Relaxed structures: Pnma Ir2Si(010) on Ama2 Sr2GeSe4(010)

2 cells of Ir2Si(010) on 1 of Sr2GeSe4(010), with [001] along [001]; the film is strained by −2.2% and −2.7% in the plane and +2.6% along its normal. The learned potential PET-MAD placed the film on the substrate, for up to three pairs of terminations. DFT then relaxed up to 6 Å on each side of the interface, with the rest of the substrate held and the rest of the film rigid, and the same atoms of each slab alone.

The interface (8 Ge, 48 Ir, 32 Se, 24 Si and 16 Sr atoms), relaxed in r2SCAN+rVV10:
128
Lattice="7.4389 0 0 0 10.2944 0 0 0 46.08" pbc="T T F"
Sr 0.286 0.104 6.932
Se 5.981 2.559 7.048
Se 1.189 7.544 7.006
Sr 3.903 7.481 8.448
Se 2.924 4.494 8.546
Se 2.708 0.74 8.594
Ge 4.27 2.562 8.643
Ge 0.185 7.567 9.164
Se 6.202 9.454 9.266
Se 6.27 5.707 9.415
Sr 0.462 3.074 9.579
Se 5.234 2.413 10.811
Se 1.916 7.646 10.812
Sr 3.89 5.057 11.62
Sr 3.647 10.262 11.579
Se 1.979 2.574 12.315
Se 5.119 7.721 12.378
Sr 0.406 7.721 13.595
Se 6.375 0.625 13.879
Se 6.375 4.522 13.879
Ge 0.275 2.574 13.963
Ge 3.994 7.721 14.475
Se 2.655 5.773 14.559
Se 2.655 9.669 14.559
Sr 4.126 2.574 14.843
Se 1.399 2.574 16.06
Se 5.699 7.721 16.122
Sr 0.002 0 16.859
Sr 0.002 5.147 16.859
Se 5.699 2.574 17.595
Se 1.399 7.721 17.657
Sr 4.126 7.721 18.875
Se 2.655 0.625 19.159
Ge 3.994 2.574 19.243
Se 2.655 4.522 19.159
Se 6.375 5.773 19.838
Ge 0.275 7.721 19.755
Se 6.375 9.669 19.838
Sr 0.406 2.574 20.123
Se 5.119 2.574 21.34
Se 1.979 7.721 21.402
Sr 3.892 10.248 22.022
Sr 3.664 5.07 22.166
Se 1.818 2.283 23.062
Se 5.077 7.651 23.119
Sr 0.503 8.274 24.142
Se 6.055 0.347 24.331
Se 5.814 4.075 24.386
Ge 7.341 2.271 24.508
Se 2.461 5.788 24.846
Ge 4.042 7.53 25.319
Sr 4.022 2.036 25.961
Se 2.656 9.37 26.207
Sr 0.099 5.232 26.459
Se 1.039 2.236 26.774
Se 6.041 7.826 26.835
Ir 3.018 9.394 28.793
Si 5.489 9.603 28.844
Ir 0.697 0.778 28.859
Ir 0.187 3.381 28.883
Si 5.457 4.213 28.897
Ir 5.538 6.509 28.895
Si 3.16 6.988 28.94
Ir 0.159 8.48 28.946
Ir 5.376 1.657 29.006
Ir 3.077 3.966 28.99
Si 2.911 1.625 29.069
Ir 1.072 5.923 29.11
Si 6.821 2.321 30.94
Si 6.895 7.349 30.889
Ir 4.65 8.348 30.852
Si 1.634 9.987 30.868
Ir 3.874 0.574 31.01
Si 1.686 4.792 31.027
Ir 6.653 4.99 31.004
Ir 3.923 5.754 31.005
Ir 6.67 10.235 30.987
Ir 1.831 2.45 31.078
Ir 4.569 3.177 31.1
Ir 1.905 7.68 31.077
Ir 0.881 0.846 33.029
Ir 5.543 1.533 33.049
Ir 0.153 3.424 33.038
Si 5.365 4.372 33.045
Ir 0.882 6.007 33.018
Ir 5.555 6.751 32.992
Si 3.14 6.919 33.026
Ir 0.168 8.591 33.002
Si 5.359 9.449 32.99
Si 3.133 1.755 33.05
Ir 2.94 4.161 33.067
Ir 2.961 9.293 33.079
Ir 3.908 0.61 35.084
Si 6.843 2.295 35.062
Ir 1.849 2.471 35.06
Ir 4.592 3.184 35.088
Si 1.656 4.869 35.059
Ir 6.649 5.045 35.063
Ir 3.908 5.757 35.084
Si 6.843 7.442 35.062
Ir 1.849 7.618 35.06
Ir 4.592 8.331 35.088
Si 1.656 10.016 35.059
Ir 6.649 10.192 35.063
Ir 0.853 0.852 37.088
Ir 5.599 1.58 37.068
Si 3.108 1.764 37.142
Ir 0.207 3.425 37.09
Ir 2.9 4.153 37.068
Si 5.39 4.337 37.14
Ir 0.853 5.999 37.088
Ir 5.599 6.727 37.068
Si 3.108 6.911 37.142
Ir 0.207 8.573 37.09
Ir 2.9 9.3 37.068
Si 5.39 9.485 37.14
Ir 3.9 0.653 39.09
Ir 1.811 2.481 39.098
Ir 4.602 3.226 39.087
Ir 6.688 5.05 39.097
Ir 3.9 5.8 39.09
Ir 1.811 7.628 39.098
Ir 4.602 8.373 39.087
Ir 6.688 10.197 39.097
Si 6.777 2.31 39.186
Si 1.724 4.889 39.189
Si 6.777 7.457 39.186
Si 1.724 10.036 39.189

The strained slab of Pnma Ir2Si(010) alone (48 Ir and 24 Si atoms), relaxed in r2SCAN+rVV10:
72
Lattice="7.4389 0 0 0 10.2944 0 0 0 24" pbc="T T F"
Si 3.026 1.722 6.83
Si 5.467 4.295 6.829
Si 3.027 6.87 6.83
Si 5.466 9.444 6.829
Ir 0.875 0.776 6.948
Ir 0.179 3.35 6.948
Ir 0.877 5.924 6.948
Ir 0.177 8.497 6.948
Ir 5.511 1.537 6.965
Ir 2.982 4.11 6.965
Ir 5.511 6.682 6.964
Ir 2.981 9.258 6.965
Ir 3.907 0.624 8.95
Si 6.84 2.273 8.911
Si 1.653 4.846 8.911
Si 6.84 7.42 8.911
Ir 4.586 8.345 8.95
Si 1.653 9.993 8.911
Ir 1.858 2.476 8.976
Ir 4.586 3.198 8.95
Ir 6.635 5.049 8.975
Ir 3.907 5.771 8.95
Ir 1.858 7.623 8.975
Ir 6.635 10.197 8.975
Ir 0.892 0.862 10.964
Ir 5.548 1.573 10.989
Si 3.133 1.769 10.977
Ir 0.161 3.436 10.965
Ir 2.945 4.146 10.989
Si 5.359 4.344 10.978
Ir 0.892 6.009 10.964
Ir 5.548 6.721 10.989
Si 3.133 6.917 10.977
Ir 0.161 8.583 10.965
Ir 2.946 9.294 10.988
Si 5.359 9.491 10.978
Ir 3.904 0.619 13.032
Si 6.84 2.304 13.009
Ir 1.846 2.48 13.008
Ir 4.589 3.193 13.036
Si 1.653 4.878 13.007
Ir 6.646 5.054 13.01
Ir 3.904 5.766 13.032
Si 6.84 7.451 13.009
Ir 1.846 7.627 13.008
Ir 4.589 8.34 13.036
Si 1.653 10.025 13.007
Ir 6.646 10.201 13.01
Ir 0.85 0.86 15.035
Ir 5.596 1.589 15.015
Ir 0.204 3.434 15.038
Ir 2.897 4.162 15.015
Ir 0.85 6.008 15.035
Ir 5.596 6.736 15.015
Ir 0.204 8.581 15.038
Ir 2.897 9.309 15.015
Si 3.105 1.772 15.089
Si 5.387 4.346 15.088
Si 3.105 6.92 15.089
Si 5.387 9.493 15.088
Ir 3.897 0.662 17.037
Ir 1.808 2.49 17.046
Ir 4.599 3.235 17.034
Ir 6.685 5.059 17.045
Ir 3.897 5.809 17.037
Ir 1.808 7.637 17.046
Ir 4.599 8.382 17.034
Ir 6.685 10.206 17.045
Si 6.774 2.319 17.134
Si 1.721 4.898 17.136
Si 6.774 7.466 17.134
Si 1.721 10.045 17.136
